Relaxed point defects in Bi4Si3O12 (I-43d)

Each is one defect in a periodic cell, named by the atoms that it adds and removes. Nearby atoms may have rearranged, and its site needn't be the most stable one. Unless it was free, the lattice is the bulk crystal's, which may come from another functional.

One Si vacancy (Bi16O48Si11), relaxed in r2SCAN:
75
Lattice="0 0 -10.3117 0 10.3117 0 10.3117 0 0" pbc="T T T"
Si 2.624 3.878 -10.299
O 9.081 8.28 -9.957
O 1.203 7.072 -9.898
O 9.06 2.172 -9.805
O 1.484 2.927 -9.599
Bi 0.604 1 -9.478
Bi 9.423 4.475 -9.402
O 7.284 0.403 -9.078
O 3.172 4.843 -9.095
O 7.336 4.634 -8.961
Si 10.294 7.715 -9.025
Bi 3.399 6.963 -8.577
Bi 6.954 8.614 -8.597
O 4.544 0.33 -8.353
O 5.52 6.465 -8.295
O 4.862 9.256 -8.24
O 9.672 6.48 -8.128
O 0.544 8.944 -8.14
Si 6.393 5.196 -7.737
O 0.579 1.379 -7.386
O 9.646 3.769 -7.371
O 5.476 3.942 -7.246
O 4.798 1.008 -7.108
Bi 6.904 1.715 -6.911
Bi 3.384 3.488 -6.916
Si 10.286 2.584 -6.456
O 7.275 5.714 -6.478
O 3.071 5.554 -6.408
O 2.841 9.398 -6.416
O 7.24 9.962 -6.408
Bi 0.842 9.408 -6.012
Bi 9.38 5.99 -5.931
O 8.866 8.042 -5.777
O 1.197 3.189 -5.566
O 1.185 7.248 -5.64
O 9.091 1.963 -5.543
Si 7.713 9.014 -5.174
Si 2.496 6.418 -5.141
O 6.314 1.96 -4.833
O 3.936 3.268 -4.821
Bi 4.082 9.478 -4.705
O 3.721 7.331 -4.566
O 6.441 8.164 -4.631
Bi 5.951 6.103 -4.276
Si 5.137 2.626 -3.926
O 2 5.498 -3.889
O 8.349 9.881 -3.942
O 8.097 5.825 -3.762
O 2.127 9.737 -3.763
Bi 8.571 1.677 -3.448
Bi 1.685 3.417 -3.437
O 9.891 3.953 -3.231
O 0.342 1.231 -3.071
O 4.452 1.452 -3.032
O 5.797 3.798 -3.002
Si 9.008 5.162 -2.577
Si 1.262 10.303 -2.524
O 5.708 6.583 -2.174
O 4.549 9.058 -2.168
O 9.93 6.366 -1.966
O 0.381 9.073 -1.913
Bi 1.725 6.849 -1.702
Bi 8.587 8.542 -1.749
O 2.177 0.592 -1.298
O 8.129 4.566 -1.344
Si 5.132 7.831 -1.282
O 8.371 0.353 -1.243
O 1.915 4.725 -1.192
Bi 4.325 0.768 -1.063
Bi 5.99 4.274 -0.894
O 6.583 2.189 -0.629
O 3.852 3.008 -0.59
O 3.919 7.222 -0.359
O 6.382 8.396 -0.382
Si 7.777 1.271 -0.044
